Relaxed structures from a DFT study of Si(OH)(OtBu)3 adsorbed on α-cristobalite SiO2(101) with 4.9 single silanols per nm²

They can include metastable forms and reference structures, such as a clean host or a free molecule. Learned potentials proposed many of the starting structures, and made any amorphous part.

A slab (C12H44O68Si33), relaxed in r2SCAN+rVV10 with the first 40 atoms held:
157
Lattice="12.8567 0 0 -2.0524 12.6918 0 0 0 32" pbc="T T F"
H 7.08 2.814 5
H 3.353 5.987 5
H -0.375 9.16 5
H 8.755 12.333 5
H 1.73 0.184 5.474
H 10.859 3.357 5.474
H 7.132 6.53 5.474
H 3.405 9.703 5.474
O 5.86 1.102 6.332
O 2.133 4.275 6.332
O 11.262 7.448 6.332
O 7.535 10.621 6.332
Si 6.589 2.542 6.355
Si 2.862 5.715 6.355
Si -0.866 8.888 6.355
Si 8.264 12.061 6.355
Si 2.254 0.294 6.843
O 9.267 0.518 6.773
Si 11.383 3.467 6.843
O 5.539 3.691 6.773
Si 7.656 6.64 6.843
O 1.812 6.864 6.773
Si 3.929 9.813 6.843
O 10.941 10.037 6.773
O 0 2.816 6.898
O 9.129 5.989 6.898
O 5.402 9.162 6.898
O 1.675 12.335 6.898
Si 5.232 0.017 7.345
O 2.383 1.84 7.29
Si 1.505 3.19 7.345
O 11.512 5.013 7.29
Si 10.634 6.363 7.345
O 7.785 8.186 7.29
Si 6.907 9.536 7.345
O 4.058 11.358 7.29
O 7.806 2.577 7.414
O 4.078 5.75 7.414
O 0.351 8.923 7.414
O 9.48 12.096 7.414
Si 9.108 1.721 7.85
Si 10.775 11.238 7.85
O 10.408 2.678 7.862
Si 5.377 4.889 7.851
O 6.677 5.848 7.865
Si 1.651 8.066 7.858
O 2.955 9.018 7.864
O -0.774 12.187 7.866
O 5.274 0.641 8.829
O 1.54 3.827 8.825
O 10.672 7.008 8.82
O 6.89 10.178 8.83
O 8.936 1.154 9.35
O 5.183 4.289 9.339
O 10.528 10.673 9.342
O 1.468 7.511 9.368
O 0.118 2.121 10.226
O 9.175 5.346 10.195
Si 9.983 6.748 10.248
O 1.761 11.664 10.232
Si 4.61 0.384 10.274
Si 0.877 3.552 10.264
O 5.459 8.534 10.283
Si 6.245 9.958 10.292
O 3.579 1.595 10.579
O -0.165 4.741 10.598
O 8.971 7.957 10.582
O 5.248 11.159 10.684
Si 9.41 1.385 10.881
Si 5.656 4.495 10.874
Si 1.905 7.702 10.919
Si 11.043 10.844 10.866
O -0.343 10.205 11.009
O 10.878 0.765 11.139
O 7.136 3.908 11.125
O 9.544 2.957 11.243
O 5.758 6.07 11.219
O 3.384 7.103 11.18
Si 8.678 4.312 11.348
O 1.996 9.256 11.348
O -1.68 12.397 11.292
O 5.746 0.413 11.417
Si 12.43 1.106 11.376
O 2.032 3.574 11.398
O 11.132 6.732 11.387
Si 4.942 7.449 11.366
O 7.436 9.946 11.386
Si 1.176 10.652 11.358
Si 3.352 2.697 11.742
Si -0.404 5.865 11.74
Si 8.739 9.066 11.738
O 8.347 0.647 11.828
O 4.615 3.71 11.832
O 0.859 6.867 11.831
O 10.021 10.049 11.842
Si 5.048 12.307 11.832
O -0.187 1.816 12.829
O 8.895 5.031 12.8
O 1.309 11.454 12.758
O 5.197 8.048 12.871
O 3.026 1.936 13.146
H 9.796 4.983 13.148
O -0.752 5.117 13.149
H 6.12 8.219 13.118
O 8.381 8.31 13.141
H 3.319 1.015 13.205
H 0.724 1.784 13.155
H -0.477 4.194 13.223
H 8.665 7.391 13.22
H -0.844 8.754 13.32
O 4.972 11.724 13.322
H 3.145 5.527 13.636
H 1.216 10.905 13.575
H 4.304 11.069 13.6
H 4.059 8.997 13.766
H -1.065 11.183 13.971
O 3.496 9.646 14.234
H 1.583 5.07 14.326
C -0.914 8.473 14.372
H -0.356 7.549 14.527
C 2.64 5.216 14.553
H 10.889 8.301 14.606
O 1.019 9.837 14.842
H 3.068 4.268 14.883
H 4.785 6.847 15.009
C -1.111 10.889 15.021
O 2.159 7.469 15.088
Si 2.392 9.05 15.283
C -0.363 9.584 15.252
H 10.696 10.771 15.291
C 2.793 6.282 15.627
H -0.681 11.69 15.626
H 3.098 11.857 15.685
C 4.265 6.543 15.919
H 5.164 10.469 16.1
H 4.736 5.63 16.288
H 0.987 5.742 16.674
H 4.379 7.321 16.675
C -0.406 9.196 16.723
C 2.855 11.805 16.748
O 2.806 9.362 16.818
C 2.044 5.901 16.896
H 0.146 8.272 16.903
H 1.77 11.84 16.864
H -1.443 9.037 17.024
C 4.929 10.457 17.165
H 3.283 12.688 17.227
H 2.452 4.98 17.317
H 0.021 9.982 17.346
C 3.424 10.543 17.386
H 2.134 6.695 17.64
H 5.323 9.539 17.605
H 5.429 11.306 17.634
C 3.092 10.496 18.87
H 2.012 10.537 19.019
H 3.465 9.57 19.309
H 3.549 11.339 19.392

A slab (C12H44O68Si33), relaxed in r2SCAN+rVV10 with the first 40 atoms held:
157
Lattice="12.8567 0 0 -2.0524 12.6918 0 0 0 32" pbc="T T F"
H 7.08 2.814 5
H 3.353 5.987 5
H -0.375 9.16 5
H 8.755 12.333 5
H 1.73 0.184 5.474
H 10.859 3.357 5.474
H 7.132 6.53 5.474
H 3.405 9.703 5.474
O 5.86 1.102 6.332
O 2.133 4.275 6.332
O 11.262 7.448 6.332
O 7.535 10.621 6.332
Si 6.589 2.542 6.355
Si 2.862 5.715 6.355
Si -0.866 8.888 6.355
Si 8.264 12.061 6.355
Si 2.254 0.294 6.843
O 9.267 0.518 6.773
Si 11.383 3.467 6.843
O 5.539 3.691 6.773
Si 7.656 6.64 6.843
O 1.812 6.864 6.773
Si 3.929 9.813 6.843
O 10.941 10.037 6.773
O 0 2.816 6.898
O 9.129 5.989 6.898
O 5.402 9.162 6.898
O 1.675 12.335 6.898
Si 5.232 0.017 7.345
O 2.383 1.84 7.29
Si 1.505 3.19 7.345
O 11.512 5.013 7.29
Si 10.634 6.363 7.345
O 7.785 8.186 7.29
Si 6.907 9.536 7.345
O 4.058 11.358 7.29
O 7.806 2.577 7.414
O 4.078 5.75 7.414
O 0.351 8.923 7.414
O 9.48 12.096 7.414
Si 10.775 11.238 7.849
Si 9.108 1.721 7.85
O 10.408 2.678 7.862
Si 5.377 4.889 7.851
O 6.677 5.848 7.865
Si 1.651 8.066 7.858
O 2.955 9.018 7.864
O -0.774 12.187 7.866
O 5.275 0.64 8.83
O 1.54 3.826 8.826
O 10.671 7.008 8.82
O 6.889 10.176 8.83
O 8.937 1.154 9.35
O 5.183 4.29 9.34
O 10.527 10.672 9.342
O 1.467 7.51 9.368
O 0.119 2.117 10.225
O 9.177 5.342 10.194
Si 9.983 6.745 10.248
O 1.764 11.659 10.233
Si 4.611 0.38 10.274
Si 0.878 3.549 10.264
O 5.462 8.53 10.286
Si 6.246 9.955 10.293
O 3.579 1.59 10.578
O -0.165 4.736 10.598
O 8.97 7.952 10.584
O 5.247 11.154 10.687
Si 9.411 1.382 10.882
Si 5.656 4.492 10.875
Si 1.904 7.699 10.919
Si 11.044 10.841 10.865
O -0.343 10.203 11.007
O 10.879 0.763 11.139
O 7.136 3.905 11.124
O 9.544 2.954 11.246
O 5.757 6.066 11.225
O 3.384 7.099 11.177
Si 8.678 4.309 11.347
O -1.679 12.394 11.292
O 5.747 0.41 11.418
Si 12.431 1.103 11.376
O 2.033 3.57 11.398
O 11.133 6.728 11.386
Si 4.941 7.446 11.368
O 1.995 9.252 11.35
O 7.438 9.944 11.387
Si 1.176 10.649 11.358
Si 3.353 2.692 11.742
Si -0.404 5.86 11.74
Si 8.74 9.064 11.739
O 8.348 0.641 11.828
O 4.616 3.705 11.832
O 0.86 6.862 11.831
O 10.022 10.046 11.841
Si 5.048 12.303 11.833
O -0.186 1.814 12.828
O 8.894 5.029 12.799
O 1.307 11.45 12.759
O 5.19 8.045 12.875
O 3.027 1.929 13.145
H 9.795 4.981 13.148
O -0.754 5.112 13.149
H 6.111 8.217 13.125
O 8.383 8.309 13.143
H 3.317 1.007 13.201
H 0.725 1.782 13.154
H -0.481 4.189 13.222
H 8.663 7.388 13.221
H -0.845 8.747 13.305
O 4.971 11.721 13.323
H 3.16 5.541 13.631
H 1.209 10.9 13.575
H 4.301 11.069 13.602
H 4.049 8.993 13.772
H -1.073 11.178 13.965
O 3.486 9.64 14.243
H 1.592 5.066 14.294
C -0.922 8.464 14.356
C 2.644 5.217 14.537
H -0.364 7.54 14.514
H 10.88 8.291 14.583
O 1.007 9.83 14.843
H 3.075 4.268 14.863
H 4.775 6.852 15.043
C -1.126 10.878 15.012
O 2.144 7.461 15.09
C -0.378 9.573 15.243
Si 2.378 9.042 15.286
H 10.678 10.757 15.273
C 2.777 6.272 15.624
H -0.703 11.676 15.625
H 3.065 11.848 15.698
C 4.243 6.536 15.942
H 5.141 10.473 16.125
H 4.711 5.621 16.308
H 0.957 5.713 16.637
H 4.341 7.306 16.709
C -0.43 9.178 16.711
O 2.785 9.351 16.824
C 2.818 11.794 16.76
C 2.01 5.874 16.877
H 0.12 8.253 16.89
H 1.733 11.823 16.871
H 11.388 9.019 17.006
C 4.898 10.457 17.188
H 3.239 12.679 17.242
H 2.415 4.95 17.295
H -0.005 9.961 17.341
C 3.391 10.534 17.399
H 2.085 6.66 17.631
H 5.293 9.539 17.628
H 5.391 11.307 17.664
C 3.05 10.482 18.881
H 1.969 10.517 19.023
H 3.425 9.556 19.319
H 3.499 11.325 19.407

A slab (C12H44O68Si33), relaxed in r2SCAN+rVV10 with the first 40 atoms held:
157
Lattice="12.8567 0 0 -2.0524 12.6918 0 0 0 32" pbc="T T F"
H 7.08 2.814 5
H 3.353 5.987 5
H -0.375 9.16 5
H 8.755 12.333 5
H 1.73 0.184 5.474
H 10.859 3.357 5.474
H 7.132 6.53 5.474
H 3.405 9.703 5.474
O 5.86 1.102 6.332
O 2.133 4.275 6.332
O 11.262 7.448 6.332
O 7.535 10.621 6.332
Si 6.589 2.542 6.355
Si 2.862 5.715 6.355
Si -0.866 8.888 6.355
Si 8.264 12.061 6.355
Si 2.254 0.294 6.843
O 9.267 0.518 6.773
Si 11.383 3.467 6.843
O 5.539 3.691 6.773
Si 7.656 6.64 6.843
O 1.812 6.864 6.773
Si 3.929 9.813 6.843
O 10.941 10.037 6.773
O 0 2.816 6.898
O 9.129 5.989 6.898
O 5.402 9.162 6.898
O 1.675 12.335 6.898
Si 5.232 0.017 7.345
O 2.383 1.84 7.29
Si 1.505 3.19 7.345
O 11.512 5.013 7.29
Si 10.634 6.363 7.345
O 7.785 8.186 7.29
Si 6.907 9.536 7.345
O 4.058 11.358 7.29
O 7.806 2.577 7.414
O 4.078 5.75 7.414
O 0.351 8.923 7.414
O 9.48 12.096 7.414
Si 9.106 1.721 7.852
O 10.409 2.675 7.863
Si 5.377 4.891 7.851
O 6.68 5.847 7.864
Si 1.651 8.066 7.857
O 2.954 9.02 7.863
Si 10.774 11.238 7.852
O -0.773 12.185 7.867
O 5.262 0.622 8.839
O 1.532 3.832 8.824
O 10.685 7.009 8.818
O 6.914 10.184 8.823
O 5.186 4.307 9.345
O 8.92 1.169 9.359
O 1.463 7.514 9.364
O 10.521 10.681 9.351
O 0.15 2.093 10.216
O 9.225 5.322 10.2
Si 10.011 6.737 10.249
Si 4.621 0.37 10.296
Si 0.877 3.543 10.264
O 5.51 8.518 10.274
Si 6.28 9.944 10.284
O 1.791 11.641 10.303
O 3.598 1.584 10.609
O -0.187 4.705 10.617
O 8.978 7.933 10.572
O 5.269 11.142 10.658
Si 9.412 1.378 10.889
Si 5.671 4.516 10.877
Si 1.931 7.678 10.909
Si 11.049 10.835 10.87
O -0.339 10.197 11.002
O 10.884 0.758 11.107
O 7.151 3.914 11.107
O 3.42 7.1 11.129
O 5.789 6.081 11.248
O 9.54 2.941 11.286
O -1.692 12.38 11.327
O 5.777 0.404 11.424
Si 12.432 1.1 11.369
O 2.042 3.577 11.387
Si 8.691 4.309 11.354
O 11.167 6.75 11.381
Si 4.966 7.464 11.386
O 1.999 9.227 11.37
O 7.482 9.959 11.37
Si 1.172 10.618 11.403
Si 3.368 2.717 11.743
Si -0.388 5.854 11.75
Si 8.755 9.039 11.731
O 8.371 0.61 11.847
O 4.631 3.724 11.83
O 0.918 6.799 11.812
Si 5.072 12.277 11.808
O 10.069 9.987 11.86
O -0.222 1.84 12.811
O 8.886 5.054 12.799
O 1.288 11.396 12.817
O 5.165 8.1 12.868
O 8.402 8.274 13.126
H 0.682 1.829 13.156
O 3.039 1.99 13.165
H 9.779 5.011 13.169
O -0.753 5.13 13.164
H 8.576 7.323 13.152
H 6.075 8.254 13.155
H -1.195 8.948 13.18
H 3.387 1.095 13.264
H -0.473 4.211 13.257
O 4.969 11.627 13.284
H 4.363 10.891 13.408
H 0.828 11.066 13.624
O -0.488 8.625 13.75
H 2.135 8.748 13.973
H 1.287 6.418 14.409
H 1.444 0.473 14.572
H 10.099 7.001 14.765
H 3.655 8.394 14.783
C 2.636 8.744 14.943
O 0.043 10.735 15.141
H 1.856 12.575 15.096
H 2.829 6.009 15.177
Si -0.455 9.177 15.287
H 2.669 9.765 15.328
C 1.83 6.412 15.354
H -1.906 12.453 15.542
C 1.154 0.178 15.58
H 8.415 8.698 15.63
H 11.442 6.488 15.791
C 10.401 6.819 15.797
C 1.917 7.822 15.918
O 10.955 9.181 16.007
H 1.307 5.757 16.054
C 0.081 11.832 16.103
C 1.508 12.364 16.108
H 1.148 1.066 16.215
H 9.785 6.015 16.205
O 0.564 8.278 16.16
C 10.229 8.088 16.623
C 8.774 8.53 16.646
H 2.188 11.635 16.554
H 3.617 0.593 16.69
H 8.153 7.768 17.12
H 3.624 7.456 17.189
H 8.674 9.459 17.209
C 2.604 7.833 17.275
H -1.346 11.046 17.533
C -0.306 11.367 17.499
H 2.642 8.849 17.673
H 0.327 10.537 17.823
H 2.056 7.206 17.98
H -1.038 7.631 18.013
C 10.761 7.893 18.037
H -0.17 12.193 18.199
H 10.211 7.095 18.54
H 10.64 8.811 18.615
